Relaxed structures: AlAs0.6875P0.3125/In0.375Ga0.625P on In0.3125Al0.6875P(001)

Each layer is strained to the substrate's lattice, and an alloy is one quasirandom cell.

Bulk AlAs0.6875P0.3125, strained in its (001) plane (16 Al, 11 As and 5 P atoms), relaxed in r2SCAN+rVV10:
32
Lattice="7.9125 0 0 0 7.9125 0 0 0 11.2098" pbc="T T T"
Al 3.96 3.959 0.626
Al 7.91 3.999 0.662
Al 4.004 7.909 0.653
Al 7.864 7.87 0.688
As 1.987 3.963 2.064
As 5.926 3.963 2.067
As 1.986 7.906 2.061
P 5.926 7.905 2.063
Al 5.935 1.936 3.444
Al 1.978 1.982 3.49
Al 1.984 5.931 3.499
Al 5.928 5.976 3.453
As 3.972 1.981 4.903
As 7.897 1.981 4.904
As 3.972 5.932 4.904
As 7.897 5.932 4.905
Al 7.91 0 6.328
Al 4.004 3.963 6.347
Al 3.959 7.907 6.318
Al 7.864 3.956 6.356
As 1.985 3.965 7.743
P 5.927 3.965 7.745
As 1.985 7.904 7.745
As 5.928 7.905 7.747
Al 5.893 2.02 9.111
Al 5.931 5.893 9.146
Al 2.021 1.974 9.156
Al 1.981 5.938 9.191
P 3.972 1.977 10.512
As 7.898 1.976 10.509
P 3.971 5.936 10.509
P 7.897 5.937 10.506

Bulk In0.375Ga0.625P, strained in its (001) plane (In0.375Ga0.625P), relaxed in r2SCAN+rVV10:
{"group": "Pm", "cell": {"a": 7.913, "b": 7.913, "c": 11.229, "beta": 90.0}, "sites": [["Ga", "1a", 0.5042, 0, 0.0579], ["Ga", "1a", 0.5048, 0, 0.5674], ["Ga", "1a", 0.9956, 0, 0.0587], ["Ga", "1b", 0.5047, 0.5, 0.057], ["Ga", "2c", 0.2549, 0.2458, 0.8176], ["Ga", "2c", 0.7449, 0.2456, 0.3068], ["Ga", "2c", 0.7463, 0.2458, 0.8172], ["In", "1a", 0.9943, 0, 0.5674], ["In", "1b", 0.5053, 0.5, 0.5668], ["In", "1b", 0.9935, 0.5, 0.5671], ["In", "1b", 0.9966, 0.5, 0.0581], ["In", "2c", 0.2542, 0.245, 0.3077], ["P", "1a", 0.2503, 0, 0.942], ["P", "1a", 0.2632, 0, 0.4485], ["P", "1a", 0.7358, 0, 0.4318], ["P", "1a", 0.7499, 0, 0.9376], ["P", "1b", 0.2491, 0.5, 0.4376], ["P", "1b", 0.2639, 0.5, 0.9325], ["P", "1b", 0.7371, 0.5, 0.9282], ["P", "1b", 0.7493, 0.5, 0.4209], ["P", "2c", 0.5025, 0.2368, 0.6953], ["P", "2c", 0.5114, 0.2499, 0.1751], ["P", "2c", 0.988, 0.2362, 0.1851], ["P", "2c", 0.9989, 0.25, 0.7056]]}

A superlattice of the two layers (24 Al, 18 As, 15 Ga, 9 In and 30 P atoms), relaxed in r2SCAN:
96
Lattice="7.9125 0 0 0 7.9125 0 0 0 33.6627" pbc="T T T"
Al 7.909 3.995 0.636
Al 3.959 3.994 0.676
Al 3.994 7.867 0.69
Al 7.875 7.871 0.677
As 1.967 3.98 2.074
As 5.946 3.98 2.076
As 1.973 7.884 2.081
P 5.939 7.885 2.064
Al 5.938 1.932 3.428
Al 1.975 1.982 3.479
Al 1.969 5.926 3.524
Al 5.942 5.977 3.471
As 3.973 1.981 4.888
As 7.896 1.98 4.896
As 3.973 5.929 4.903
As 7.895 5.93 4.93
Al 7.91 0.006 6.326
Al 4.005 3.959 6.338
Al 3.959 7.908 6.307
Al 7.862 3.948 6.356
As 1.985 3.963 7.734
P 5.926 3.963 7.738
As 1.985 7.904 7.734
As 5.928 7.905 7.736
Al 2.019 1.972 9.141
Al 5.895 2.017 9.095
Al 5.933 5.895 9.135
Al 1.978 5.939 9.179
P 3.973 1.971 10.482
As 7.897 1.977 10.493
P 3.972 5.941 10.491
P 7.896 5.935 10.503
Al 4.006 0.004 11.843
Al 3.96 3.951 11.794
Al 7.909 3.992 11.865
Al 7.861 7.878 11.885
As 1.989 0.009 13.246
As 2.008 3.948 13.241
As 5.905 3.948 13.248
P 5.922 0.007 13.262
Al 2.006 5.93 14.645
Al 5.907 5.968 14.614
Al 5.917 1.945 14.66
Al 1.996 1.984 14.693
As 7.904 5.871 15.981
As 3.965 1.959 16.15
As 7.904 2.052 16.07
As 3.965 5.95 16.076
Ga 3.966 3.995 17.524
Ga 7.903 4.007 17.523
In 0.002 7.875 17.595
Ga 3.957 7.868 17.57
P 1.981 4.052 18.841
P 5.932 4.052 18.858
P 2.096 7.812 18.994
P 5.819 7.811 18.995
In 2.02 2.022 20.348
Ga 2.016 5.885 20.344
In 5.894 2.017 20.353
Ga 5.898 5.889 20.35
P 0.002 5.921 21.627
P 0.002 1.971 21.809
P 3.955 5.816 21.751
P 3.955 2.086 21.932
In 0 3.993 23.266
Ga 3.956 3.992 23.271
In 0.001 7.858 23.264
In 3.955 7.867 23.263
P 2.085 3.974 24.703
P 5.827 3.974 24.703
P 1.98 7.904 24.821
P 5.932 7.903 24.821
Ga 2.015 2.019 26.076
Ga 5.897 2.019 26.077
Ga 2.015 5.902 26.071
Ga 5.897 5.901 26.072
P 0.001 5.823 27.309
P 0.001 2.101 27.356
P 3.955 5.93 27.433
P 3.955 1.986 27.48
In 0 7.891 28.736
Ga 0.003 3.995 28.771
Ga 3.953 3.991 28.793
Ga 3.956 7.88 28.783
P 1.974 4.047 30.121
P 5.938 4.05 30.105
P 2.065 7.823 30.174
P 5.847 7.823 30.173
In 1.995 1.986 31.587
In 5.917 1.997 31.572
Ga 1.994 5.928 31.567
Ga 5.918 5.921 31.556
P 3.962 5.923 32.942
P 7.906 5.942 32.907
P 3.964 1.978 33.138
P 7.905 1.967 33.1
